Relaxed structures: Fm-3m ZrC(100) on Fm-3m Li3Sb(111)

10 cells of ZrC(100) on 6 of Li3Sb(111), with [001] along [10-1]; the film is strained by +1.9% and −1.9% in the plane and +0.2% along its normal. The learned potential PET-MAD placed the film on the substrate, for up to three pairs of terminations. DFT then relaxed up to 6 Å on each side of the interface, with the rest of the substrate held and the rest of the film rigid, and the same atoms of each slab alone.

The interface (50 C, 108 Li, 36 Sb and 50 Zr atoms), relaxed in r2SCAN+rVV10:
244
Lattice="-9.2287 0 0 -2.3072 -11.9885 0 0 0 46.08" pbc="T T F"
Li -4.629 -8.006 6.584
Li -6.936 -4.01 6.584
Li -0.014 -0.013 6.584
Li -9.085 -10.578 7.008
Li -2.163 -6.582 7.008
Li -4.47 -2.586 7.008
Li -4.789 -10.763 7.116
Li -7.096 -6.767 7.116
Li -9.403 -2.771 7.116
Sb -2.381 -9.37 7.736
Sb -4.688 -5.374 7.736
Sb -6.995 -1.378 7.736
Sb -6.87 -9.3 7.995
Sb -9.177 -5.304 7.995
Sb -2.256 -1.308 7.995
Li -9.268 -8.023 8.62
Li -2.347 -4.027 8.62
Li -4.654 -0.03 8.62
Li -11.526 -11.984 9.022
Li -4.604 -7.988 9.022
Li -6.911 -3.992 9.022
Li -4.709 -10.715 9.823
Li -7.016 -6.719 9.823
Li -9.323 -2.723 9.823
Li -9.121 -10.611 9.874
Li -2.199 -6.615 9.874
Li -4.506 -2.619 9.874
Li -2.319 -9.338 10.685
Li -4.626 -5.342 10.685
Li -6.934 -1.346 10.685
Li -6.899 -9.314 10.784
Li -9.206 -5.318 10.784
Li -2.284 -1.322 10.784
Sb -9.229 -7.992 11.691
Sb -4.614 -7.992 11.691
Sb -6.921 -3.996 11.691
Sb -2.307 -3.996 11.691
Sb -4.614 0 11.691
Sb 0 0 11.691
Li -9.229 -10.656 12.633
Li -4.614 -10.656 12.633
Li -6.922 -6.66 12.633
Li -2.307 -6.66 12.633
Li -9.229 -2.664 12.633
Li -4.614 -2.664 12.633
Li -6.921 -9.324 13.575
Li -2.307 -9.324 13.575
Li -9.229 -5.328 13.575
Li -4.614 -5.328 13.575
Li -6.921 -1.332 13.575
Li -2.307 -1.332 13.575
Li -9.229 -7.992 14.517
Li -4.614 -7.992 14.517
Li -6.921 -3.996 14.517
Li -2.307 -3.996 14.517
Li -4.614 0 14.517
Li 0 0 14.517
Sb -9.229 -10.656 15.459
Sb -4.614 -10.656 15.459
Sb -6.922 -6.66 15.459
Sb -2.307 -6.66 15.459
Sb -9.229 -2.664 15.459
Sb -4.614 -2.664 15.459
Li -6.921 -9.324 16.401
Li -2.307 -9.324 16.401
Li -9.229 -5.328 16.401
Li -4.614 -5.328 16.401
Li -6.921 -1.332 16.401
Li -2.307 -1.332 16.401
Li -9.229 -7.992 17.343
Li -4.614 -7.992 17.343
Li -6.921 -3.996 17.343
Li -2.307 -3.996 17.343
Li -4.614 0 17.343
Li 0 0 17.343
Li -9.229 -10.656 18.284
Li -4.614 -10.656 18.284
Li -6.922 -6.66 18.284
Li -2.307 -6.66 18.284
Li -9.229 -2.664 18.284
Li -4.614 -2.664 18.284
Sb -6.921 -9.324 19.226
Sb -2.307 -9.324 19.226
Sb -9.229 -5.328 19.226
Sb -4.614 -5.328 19.226
Sb -6.921 -1.332 19.226
Sb -2.307 -1.332 19.226
Li -9.229 -7.992 20.168
Li -4.614 -7.992 20.168
Li -6.921 -3.996 20.168
Li -2.307 -3.996 20.168
Li -4.614 0 20.168
Li 0 0 20.168
Li -9.229 -10.656 21.11
Li -4.614 -10.656 21.11
Li -6.922 -6.66 21.11
Li -2.307 -6.66 21.11
Li -9.229 -2.664 21.11
Li -4.614 -2.664 21.11
Li -6.921 -9.324 22.052
Li -2.307 -9.324 22.052
Li -9.229 -5.328 22.052
Li -4.614 -5.328 22.052
Li -6.921 -1.332 22.052
Li -2.307 -1.332 22.052
Sb -9.216 -7.972 22.847
Sb -4.602 -7.983 22.852
Sb -7.008 -11.985 23.032
Sb -2.378 -11.969 22.998
Sb -6.855 -3.99 22.997
Sb -2.284 -3.998 22.973
Li -4.75 -10.585 23.873
Li -9.37 -10.543 23.88
Li -6.876 -6.688 23.86
Li -2.268 -6.681 23.86
Li -9.217 -2.638 23.851
Li -4.539 -2.626 23.973
Li -7.086 -1.143 24.805
Li -7.163 -9.334 25.08
Li -2.545 -9.322 25.074
Li -4.242 -5.211 25.119
Li -8.75 -5.131 25.081
Li -2.413 -1.17 25.067
Li -9.431 -7.896 25.507
Li -4.83 -7.931 25.512
Li -1.9 -3.992 25.765
Li -2.466 -11.945 25.945
Li -6.411 -3.924 25.917
Li -7.136 -11.977 25.965
Sb -8.648 -2.633 26.53
Sb -9.524 -10.388 26.645
Sb -4.899 -10.414 26.618
Sb -2.552 -6.851 26.628
Sb -7.156 -6.832 26.633
Sb -4.087 -2.639 26.884
Li -7.345 -9.604 27.951
Li -2.742 -9.61 27.953
Li -9.655 -7.543 28.028
Li -5.04 -7.541 28.031
Li -7.492 -0.612 28.019
Li -3.224 -4.872 28.12
Li -7.818 -4.779 28.081
Li -1.278 -2.601 28.14
Li -3.087 -0.435 28.117
C -7.566 -9.822 30.114
C -2.951 -9.826 30.115
C -9.879 -7.42 30.129
C -5.265 -7.421 30.129
C -7.614 -0.267 30.138
Zr -9.881 -9.852 30.15
Zr -5.272 -9.848 30.166
Zr -7.579 -7.396 30.169
Zr -2.967 -7.397 30.174
C -7.639 -4.996 30.153
C -3.027 -5.007 30.171
Zr -7.65 -2.633 30.231
C -5.377 -2.631 30.239
C -0.77 -2.63 30.173
Zr -5.316 -0.255 30.25
C -3.008 -0.251 30.166
Zr -0.698 -0.238 30.239
Zr -9.948 -5.019 30.261
Zr -5.335 -5 30.252
Zr -3.068 -2.633 30.254
C -9.908 -9.822 32.445
C -5.294 -9.82 32.449
C -7.604 -7.425 32.449
Zr -7.606 -9.813 32.481
Zr -2.989 -9.81 32.481
Zr -9.913 -7.441 32.486
Zr -5.301 -7.436 32.485
C -2.989 -7.428 32.452
C -9.931 -5.029 32.463
Zr -7.622 -5.031 32.512
C -5.318 -5.032 32.467
Zr -3.011 -5.034 32.516
C -7.64 -2.629 32.484
Zr -5.323 -2.628 32.527
C -3.02 -2.629 32.498
Zr -0.706 -2.626 32.517
Zr -7.619 -0.225 32.505
C -5.312 -0.226 32.464
Zr -3.003 -0.224 32.511
C -0.695 -0.229 32.453
Zr -9.924 -9.822 34.841
C -7.617 -9.822 34.841
Zr -5.31 -9.822 34.841
C -3.002 -9.822 34.841
C -9.924 -7.425 34.841
Zr -7.617 -7.425 34.841
C -5.31 -7.425 34.841
Zr -3.002 -7.425 34.841
Zr -9.924 -5.027 34.841
C -7.617 -5.027 34.841
Zr -5.31 -5.027 34.841
C -3.002 -5.027 34.841
Zr -7.617 -2.629 34.841
C -5.31 -2.629 34.841
Zr -3.002 -2.629 34.841
C -0.695 -2.629 34.841
C -7.617 -0.232 34.841
Zr -5.31 -0.232 34.841
C -3.002 -0.232 34.841
Zr -0.695 -0.232 34.841
C -9.926 -9.824 37.2
Zr -7.619 -9.821 37.163
C -5.312 -9.824 37.2
Zr -3.004 -9.821 37.163
Zr -9.926 -7.423 37.163
C -7.619 -7.427 37.2
Zr -5.311 -7.423 37.163
C -3.004 -7.427 37.2
C -9.926 -5.029 37.2
Zr -7.619 -5.025 37.163
C -5.312 -5.029 37.2
Zr -3.004 -5.025 37.163
C -7.619 -2.631 37.2
Zr -5.311 -2.628 37.163
C -3.004 -2.631 37.2
Zr -0.697 -2.628 37.163
Zr -7.619 -0.23 37.163
C -5.312 -0.234 37.2
Zr -3.004 -0.23 37.163
C -0.697 -0.234 37.2
Zr -9.927 -9.824 39.456
C -7.617 -9.825 39.531
Zr -5.312 -9.824 39.456
C -3.002 -9.825 39.531
C -9.924 -7.427 39.531
Zr -7.619 -7.426 39.456
C -5.309 -7.427 39.531
Zr -3.005 -7.426 39.456
Zr -9.927 -5.028 39.456
C -7.617 -5.03 39.531
Zr -5.312 -5.028 39.456
C -3.002 -5.03 39.531
Zr -7.619 -2.631 39.456
C -5.309 -2.632 39.531
Zr -3.005 -2.631 39.456
C -0.695 -2.632 39.531
C -7.617 -0.234 39.531
Zr -5.312 -0.233 39.456
C -3.002 -0.234 39.531
Zr -0.698 -0.233 39.456

The strained slab of Fm-3m ZrC(100) alone (50 C and 50 Zr atoms), relaxed in r2SCAN+rVV10:
100
Lattice="-9.2287 0 0 -2.3072 -11.9885 0 0 0 22.4" pbc="T T F"
C -7.615 -9.823 6.515
C -3 -9.823 6.515
C -9.922 -7.425 6.515
C -5.308 -7.425 6.515
C -7.615 -5.028 6.515
C -3 -5.028 6.515
C -5.308 -2.63 6.515
C -0.693 -2.63 6.515
C -7.615 -0.232 6.515
C -3 -0.232 6.515
Zr -9.923 -9.821 6.579
Zr -5.308 -9.821 6.579
Zr -7.615 -7.423 6.579
Zr -3.001 -7.423 6.579
Zr -9.923 -5.026 6.579
Zr -5.308 -5.026 6.579
Zr -7.616 -2.628 6.579
Zr -3.001 -2.628 6.579
Zr -5.308 -0.23 6.579
Zr -0.694 -0.23 6.579
C -9.923 -9.822 8.826
C -5.308 -9.822 8.826
C -7.615 -7.424 8.826
C -3.001 -7.424 8.826
C -9.923 -5.026 8.826
C -5.308 -5.026 8.826
C -7.615 -2.628 8.826
C -3.001 -2.628 8.826
C -5.308 -0.231 8.826
C -0.694 -0.231 8.826
Zr -7.615 -9.821 8.867
Zr -3.001 -9.821 8.867
Zr -9.922 -7.423 8.867
Zr -5.308 -7.423 8.867
Zr -7.615 -5.026 8.867
Zr -3.001 -5.026 8.867
Zr -5.308 -2.628 8.867
Zr -0.694 -2.628 8.867
Zr -7.615 -0.23 8.867
Zr -3.001 -0.23 8.867
Zr -9.922 -9.821 11.201
C -7.615 -9.821 11.201
Zr -5.308 -9.821 11.201
C -3.001 -9.821 11.201
C -9.922 -7.423 11.201
Zr -7.615 -7.423 11.201
C -5.308 -7.423 11.201
Zr -3.001 -7.423 11.201
Zr -9.922 -5.026 11.201
C -7.615 -5.026 11.201
Zr -5.308 -5.026 11.201
C -3.001 -5.026 11.201
Zr -7.615 -2.628 11.201
C -5.308 -2.628 11.201
Zr -3.001 -2.628 11.201
C -0.694 -2.628 11.201
C -7.615 -0.23 11.201
Zr -5.308 -0.23 11.201
C -3.001 -0.23 11.201
Zr -0.694 -0.23 11.201
Zr -7.617 -9.819 13.523
Zr -3.003 -9.819 13.523
Zr -9.924 -7.422 13.523
Zr -5.31 -7.422 13.523
Zr -7.617 -5.024 13.523
Zr -3.003 -5.024 13.523
Zr -5.31 -2.626 13.523
Zr -0.696 -2.626 13.523
Zr -7.617 -0.229 13.523
Zr -3.003 -0.229 13.523
C -9.925 -9.823 13.56
C -5.31 -9.823 13.56
C -7.617 -7.425 13.56
C -3.003 -7.425 13.56
C -9.925 -5.028 13.56
C -5.31 -5.028 13.56
C -7.617 -2.63 13.56
C -3.003 -2.63 13.56
C -5.31 -0.232 13.56
C -0.696 -0.232 13.56
Zr -9.925 -9.822 15.816
Zr -5.311 -9.822 15.816
Zr -7.618 -7.424 15.816
Zr -3.004 -7.424 15.816
Zr -9.925 -5.027 15.816
Zr -5.311 -5.027 15.816
Zr -7.618 -2.629 15.816
Zr -3.004 -2.629 15.816
Zr -5.311 -0.231 15.816
Zr -0.696 -0.231 15.816
C -7.615 -9.824 15.891
C -3.001 -9.824 15.891
C -9.922 -7.426 15.891
C -5.308 -7.426 15.891
C -7.615 -5.028 15.891
C -3.001 -5.028 15.891
C -5.308 -2.631 15.891
C -0.694 -2.631 15.891
C -7.615 -0.233 15.891
C -3.001 -0.233 15.891
